Relaxed structures from a DFT study of interstitial H in amorphous In-Ga-Zn oxide (In:Ga:Zn = 4:1:1)

They can include metastable forms and reference structures, such as a clean host or a free molecule. Learned potentials proposed many of the starting structures, and made any amorphous part.

A periodic cell (Ga12In48O102Zn12), relaxed in r2SCAN:
174
Lattice="13.0452 0 0 0 13.0452 0 0 0 13.0452" pbc="T T T"
O 3.326 8.444 0.124
O 9.624 2.433 0.311
O 9.908 5.413 0.347
Ga 2.487 12.716 0.287
O 5.396 6.013 0.442
In 12.688 11.488 0.426
O 7.648 8.009 0.538
O 0.874 9.708 0.472
O 7.045 3.45 0.584
O 12.402 4.266 0.573
O 0.365 6.829 0.688
O 8.579 11.135 0.733
O 6.087 9.977 0.752
In 6.592 12.116 0.772
O 2.533 1.423 0.868
O 10.907 8.217 1.072
Zn 10.658 0.953 1.217
In 4.132 10.142 1.278
O 12.618 1.586 1.446
O 2.28 4.388 1.384
In 4.364 4.429 1.438
In 8.788 4.107 1.591
In 11.514 6.138 1.589
O 7.505 0.799 1.678
O 4.628 12.184 1.713
In 1.731 8.054 1.804
Zn 6.522 6.831 1.863
O 1.556 12.125 1.851
In 8.023 9.576 1.994
Ga 12.401 3.295 2.228
O 11.944 11.061 2.356
Ga 6.465 2.079 2.549
O 4.786 2.741 2.562
O 10.63 3.669 2.644
O 7.974 5.721 2.697
In 1.414 0.993 2.781
O 3.116 9.376 2.839
O 12.906 5.209 3.027
O 2.517 6.551 2.981
In 11.381 9.041 2.99
Zn 0.967 10.7 2.986
O 10.111 0.66 3.052
Ga 1.681 4.835 3.088
O 5.298 5.504 3.187
O 6.942 8.226 3.246
O 7.095 11.194 3.183
O 0.389 8.787 3.314
O 7.731 3.243 3.359
O 0.731 2.876 3.481
O 10.819 6.899 3.457
O 9.378 9.245 3.592
In 4.484 12.731 3.649
In 8.227 12.899 3.672
O 6.186 0.831 4.032
In 11.36 12.247 4.035
Ga 6.742 4.745 4.133
In 8.788 7.086 4.095
O 3.037 1.009 4.222
O 0.146 0.076 4.339
In 9.741 2.858 4.323
In 3.917 6.399 4.502
In 6.26 9.712 4.548
Zn 3.87 2.81 4.563
O 2.749 4.483 4.579
Ga 3.253 9.526 4.701
In 11.974 5.735 4.831
O 1.762 10.76 4.79
O 4.535 10.979 4.819
O 11.643 10.172 5.001
O 4.786 8.262 5.132
Zn 0.037 2.284 5.241
O 9.567 12.038 5.182
O 8.448 1.438 5.267
O 10.2 4.712 5.32
O 7.32 6.042 5.337
O 5.753 3.546 5.359
O 11.183 2.115 5.644
In 0.426 9.123 5.605
In 9.62 9.959 5.644
O 2.353 8.221 5.724
In 6.532 1.625 6.007
O 12.408 7.385 6.008
O 0.061 4.33 6.085
O 9.293 7.828 6.079
O 7.544 10.085 6.129
In 1.084 12.281 6.085
In 9.793 0.85 6.746
O 0.86 1.267 6.687
O 3.458 2.864 6.713
In 2.064 4.477 6.72
O 3.928 5.748 6.692
Zn 4.435 11.739 6.74
O 6.11 12.668 6.659
In 11.046 3.879 7.093
In 7.639 6.959 7.167
In 3.947 7.826 7.233
O 11.626 12.897 7.165
O 0.596 10.522 7.299
Ga 7.361 11.486 7.288
In 5.216 4.146 7.435
In 10.965 7.709 7.435
O 4.272 9.957 7.524
O 2.799 12.458 7.471
Zn 2.647 1.411 7.661
O 9.424 2.694 7.784
O 6.588 2.516 7.886
O 10.16 9.714 7.917
O 10.525 5.73 8.027
O 8.759 12.519 7.987
Ga 12.705 1.097 8.177
O 5.844 7.688 8.263
O 7.022 5.257 8.403
O 12.145 2.812 8.497
In 2.391 10.278 8.468
In 10.977 11.552 8.582
O 2.527 8.096 8.767
O 1.856 4.767 8.867
O 7.165 10.503 8.915
O 8.397 7.681 9.033
O 12.326 7.805 9.044
O 1.334 1.467 9.21
In 8.4 3.792 9.167
Zn 5.41 9.506 9.23
O 4.408 3.08 9.268
Ga 5.865 2.002 9.53
Ga 8.731 9.451 9.45
O 5.924 0.195 9.648
In 1.265 6.728 9.714
O 12.142 12.96 9.724
Ga 6.637 6.754 9.816
In 0.392 3.358 9.993
In 11.09 6.049 9.977
Zn 12.713 9.445 10.043
O 1.163 10.815 10.141
O 9.603 11.107 10.111
In 7.82 12.373 10.055
O 3.882 10.397 10.189
In 1.284 12.881 10.435
O 9.97 4.321 10.477
O 5.124 5.704 10.522
In 3.396 4.243 10.61
O 7.082 2.925 10.677
O 12.904 5.304 10.764
O 5.851 8.325 10.996
O 0.885 8.272 11.124
In 4.764 12.139 11.092
O 8.961 0.633 11.18
Zn 10.991 0.681 11.213
O 7.703 6 11.206
O 3.194 0.433 11.374
O 2.575 6.035 11.449
O 8.593 9.171 11.394
O 12.166 2.241 11.48
O 10.867 7.378 11.475
O 6.662 11.26 11.603
O 1.691 3.305 11.655
In 2.287 9.703 11.704
O 11.804 10.212 11.748
In 6.355 4.594 11.979
In 4.365 7.091 11.981
In 10.859 3.718 12.236
Ga 6.877 9.374 12.176
In 9.855 10.871 12.196
O 4.473 3.608 12.408
In 9.057 7.14 12.374
O 0.794 12.881 12.426
O 5.825 0.686 12.532
In 7.752 1.724 12.523
In 12.387 8.345 12.616
Zn 4.116 1.747 12.704
In 1.139 5.1 12.747
O 3.358 11.218 12.698
Zn 0.673 1.902 12.826
O 10.971 12.615 12.885
